Relaxed point defects in YRh (Pm-3m)

Each is one defect in a periodic cell, named by the atoms that it adds and removes. Nearby atoms may have rearranged, and its site needn't be the most stable one. Unless it was free, the lattice is the bulk crystal's, which may come from another functional.

Zr in place of one Y atom (Rh27Y26Zr), relaxed in r2SCAN:
54
Lattice="10.2484 0 0 0 10.2484 0 0 0 10.2484" pbc="T T T"
Zr 0.004 0.003 0.002
Y 3.422 0.003 0.002
Y 6.838 0.002 0.002
Y 0.005 3.42 0.002
Y 3.418 3.415 0.002
Y 6.84 3.416 0.002
Y 0.004 6.835 0.002
Y 3.418 6.838 0.002
Y 6.84 6.838 0.002
Rh 1.646 1.644 1.643
Rh 8.612 1.644 1.643
Rh 1.646 8.61 1.643
Rh 8.612 8.61 1.643
Rh 5.129 1.713 1.712
Rh 1.715 5.127 1.712
Rh 5.129 5.127 1.707
Rh 8.542 5.127 1.712
Rh 5.129 8.54 1.712
Y 0.005 0.003 3.419
Y 3.418 0.003 3.415
Y 6.84 0.003 3.415
Y 0.005 3.416 3.415
Y 3.417 3.415 3.415
Y 6.839 3.416 3.415
Y 0.005 6.838 3.415
Y 3.418 6.838 3.415
Y 6.839 6.837 3.415
Rh 1.715 1.713 5.126
Rh 5.129 1.708 5.126
Rh 8.542 1.713 5.126
Rh 1.709 5.127 5.126
Rh 5.128 5.126 5.126
Rh 8.548 5.127 5.126
Rh 1.715 8.54 5.126
Rh 5.129 8.546 5.126
Rh 8.542 8.54 5.126
Y 0.004 0.003 6.834
Y 3.418 0.003 6.837
Y 6.84 0.003 6.837
Y 0.005 3.416 6.837
Y 3.418 3.416 6.837
Y 6.839 3.416 6.837
Y 0.005 6.838 6.837
Y 3.418 6.838 6.837
Y 6.839 6.837 6.836
Rh 5.129 1.713 8.539
Rh 1.715 5.127 8.539
Rh 5.129 5.127 8.545
Rh 8.542 5.127 8.539
Rh 5.129 8.54 8.539
Rh 1.646 1.644 8.609
Rh 8.612 1.644 8.609
Rh 1.646 8.61 8.609
Rh 8.612 8.61 8.609

Zr in place of one Rh atom (Rh26Y27Zr, net moment 3.6 μB), relaxed in r2SCAN:
54
Lattice="10.2484 0 0 0 10.2484 0 0 0 10.2484" pbc="T T T"
Y 6.837 0.009 0.008
Y 6.837 3.413 0.008
Y 0.011 6.835 0.008
Y 3.415 6.835 0.008
Y 6.837 6.835 0.002
Zr 1.711 1.71 1.709
Rh 5.11 1.711 1.71
Rh 8.564 1.711 1.71
Rh 1.713 5.107 1.71
Rh 5.151 5.148 1.71
Rh 8.523 5.148 1.71
Rh 5.151 8.521 1.71
Rh 8.523 8.521 1.71
Rh 1.713 8.562 1.71
Y 6.837 0.009 3.412
Y 6.837 3.413 3.412
Y 0.011 6.835 3.412
Y 3.415 6.835 3.412
Y 6.837 6.835 3.417
Y 3.475 3.473 3.472
Y 10.198 3.473 3.472
Y 3.475 10.197 3.472
Y 10.198 10.196 3.472
Rh 1.713 1.711 5.106
Rh 5.151 1.711 5.147
Rh 8.523 1.711 5.147
Rh 1.713 5.148 5.147
Rh 5.143 5.141 5.14
Rh 8.531 5.141 5.14
Rh 1.713 8.521 5.147
Rh 5.143 8.529 5.14
Rh 8.531 8.529 5.14
Y 0.011 0.009 6.834
Y 3.415 0.009 6.834
Y 6.837 0.003 6.834
Y 0.011 3.413 6.834
Y 3.415 3.413 6.834
Y 6.837 3.418 6.834
Y 0.005 6.835 6.834
Y 3.42 6.835 6.834
Y 6.837 6.835 6.834
Rh 5.151 1.711 8.521
Rh 8.523 1.711 8.52
Rh 1.713 5.148 8.521
Rh 5.143 5.141 8.528
Rh 8.531 5.141 8.528
Rh 1.713 8.521 8.52
Rh 5.143 8.529 8.528
Rh 8.531 8.529 8.528
Rh 1.713 1.711 8.561
Y 3.475 3.473 10.196
Y 10.198 3.473 10.195
Y 3.475 10.197 10.196
Y 10.198 10.196 10.195
